Relaxed structures: Imm2 Cu2GeTe3(010) on P21/m HfSe3(001)

3 cells of Cu2GeTe3(010) on 4 of HfSe3(001), with [10-1] along [010]; the film is strained by +4.4% and +1.5% in the plane and −2.2% along its normal. The learned potential PET-MAD placed the film on the substrate, for up to three pairs of terminations. DFT then relaxed up to 6 Å on each side of the interface, with the rest of the substrate held and the rest of the film rigid, and the same atoms of each slab alone.

The interface (12 Cu, 6 Ge, 24 Hf, 72 Se and 18 Te atoms), relaxed in r2SCAN+rVV10:
132
Lattice="7.4461 0 0 0 10.7531 0 0 0 51.84" pbc="T T F"
Se 0.925 2.143 6.572
Se 4.648 2.143 6.572
Se 0.932 5.163 6.55
Se 4.656 5.163 6.55
Se 0.925 7.519 6.572
Se 4.648 7.519 6.572
Se 0.932 10.54 6.55
Se 4.656 10.54 6.55
Hf 2.79 0.96 8.172
Hf 6.513 0.96 8.172
Hf 2.79 6.336 8.172
Hf 6.513 6.336 8.172
Se 2.792 3.65 9.162
Se 6.516 3.65 9.162
Se 2.792 9.026 9.162
Se 6.516 9.026 9.162
Se 0.93 0.956 10.142
Se 4.653 0.956 10.142
Se 0.93 6.333 10.142
Se 4.653 6.333 10.142
Hf 0.931 3.645 11.129
Hf 4.654 3.645 11.129
Hf 0.931 9.022 11.129
Hf 4.654 9.022 11.129
Se 2.792 2.452 12.726
Se 6.515 2.452 12.726
Se 2.792 7.828 12.726
Se 6.515 7.828 12.726
Se 2.792 4.816 12.758
Se 6.515 4.816 12.758
Se 2.792 10.193 12.758
Se 6.515 10.193 12.758
Se 0.931 1.014 15.969
Se 4.654 1.014 15.969
Se 0.931 3.378 16.001
Se 4.654 3.378 16.001
Se 0.931 6.39 15.969
Se 4.654 6.39 15.969
Se 0.931 8.754 16.001
Se 4.654 8.754 16.001
Hf 2.792 2.184 17.599
Hf 6.515 2.184 17.599
Hf 2.792 7.561 17.599
Hf 6.515 7.561 17.599
Se 2.792 4.875 18.578
Se 6.515 4.875 18.578
Se 2.792 10.252 18.578
Se 6.515 10.252 18.578
Se 0.931 2.185 19.565
Se 4.654 2.185 19.565
Se 0.931 7.561 19.565
Se 4.654 7.561 19.565
Hf 0.931 4.876 20.544
Hf 4.654 4.876 20.544
Hf 0.931 10.253 20.544
Hf 4.654 10.253 20.544
Se 2.792 3.683 22.142
Se 6.515 3.683 22.142
Se 2.792 9.059 22.142
Se 6.515 9.059 22.142
Se 2.792 0.67 22.174
Se 6.515 0.67 22.174
Se 2.792 6.047 22.174
Se 6.515 6.047 22.174
Se 0.931 2.244 25.384
Se 4.654 2.244 25.384
Se 0.931 4.609 25.416
Se 4.654 4.609 25.416
Se 0.931 7.621 25.384
Se 4.654 7.621 25.384
Se 0.931 9.985 25.416
Se 4.654 9.985 25.416
Hf 2.792 3.415 27.014
Hf 6.515 3.415 27.014
Hf 2.792 8.792 27.014
Hf 6.515 8.792 27.014
Se 2.797 0.717 27.982
Se 6.514 0.74 27.987
Se 2.792 6.1 28.002
Se 6.517 6.111 28
Se 0.926 3.418 28.981
Se 4.658 3.416 28.982
Se 0.937 8.79 28.981
Se 4.649 8.791 28.983
Hf 0.938 0.732 29.942
Hf 4.652 0.728 29.959
Hf 0.929 6.104 29.974
Hf 4.656 6.106 29.971
Se 2.768 1.976 31.445
Se 6.551 10.236 31.443
Se 6.525 4.877 31.54
Se 2.781 7.33 31.549
Se 2.812 4.963 31.638
Se 6.503 7.238 31.645
Se 6.492 1.833 31.691
Se 2.816 10.379 31.688
Te 6.029 9.73 34.846
Te 3.633 2.625 34.889
Te 1.122 6.204 34.859
Cu 5.749 1.401 35.407
Cu 3.234 5.022 35.467
Cu 0.733 8.602 35.461
Te 7.315 2.611 36.94
Ge 2.454 1.783 37.016
Ge 7.408 5.362 36.995
Te 4.827 6.213 36.968
Ge 4.914 8.951 37.027
Te 2.337 9.795 36.961
Cu 6.061 1.677 38.998
Cu 3.569 5.253 39.009
Cu 1.083 8.834 39.008
Te 3.681 2.665 39.145
Te 1.19 6.243 39.131
Te 6.156 9.84 39.144
Te 7.4 2.665 40.961
Te 4.918 6.25 40.961
Te 2.436 9.834 40.961
Cu 2.327 1.666 41.087
Cu 7.291 5.25 41.087
Cu 4.809 8.834 41.087
Ge 6.199 1.786 43.113
Te 3.625 2.633 43.109
Ge 3.717 5.371 43.113
Te 1.143 6.217 43.109
Ge 1.235 8.955 43.113
Te 6.107 9.802 43.109
Cu 1.976 1.407 44.55
Cu 6.94 4.992 44.55
Cu 4.458 8.576 44.55
Te 7.317 2.604 45.275
Te 4.835 6.188 45.275
Te 2.353 9.772 45.275

The strained slab of Imm2 Cu2GeTe3(010) alone (12 Cu, 6 Ge and 18 Te atoms), relaxed in r2SCAN+rVV10:
36
Lattice="7.4461 0 0 0 10.7531 0 0 0 24" pbc="T T F"
Te 3.601 2.606 6.808
Te 1.119 6.19 6.808
Te 6.083 9.774 6.808
Cu 5.687 1.399 7.485
Cu 3.205 4.984 7.485
Cu 0.723 8.568 7.484
Te 7.309 2.621 8.933
Te 4.827 6.206 8.933
Te 2.346 9.79 8.933
Ge 2.442 1.779 8.951
Ge 7.406 5.363 8.951
Ge 4.925 8.948 8.951
Cu 6.04 1.66 10.969
Cu 3.558 5.245 10.969
Cu 1.076 8.829 10.969
Te 3.663 2.655 11.095
Te 1.181 6.24 11.095
Te 6.145 9.824 11.095
Te 7.379 2.663 12.926
Te 4.897 6.248 12.926
Te 2.415 9.832 12.926
Cu 2.306 1.664 13.052
Cu 7.27 5.248 13.052
Cu 4.788 8.832 13.052
Ge 6.178 1.784 15.078
Te 3.604 2.631 15.075
Ge 3.696 5.369 15.078
Te 1.122 6.215 15.075
Ge 1.214 8.953 15.078
Te 6.086 9.8 15.075
Cu 1.955 1.405 16.515
Cu 6.919 4.99 16.515
Cu 4.437 8.574 16.515
Te 7.296 2.602 17.241
Te 4.814 6.186 17.241
Te 2.332 9.77 17.241
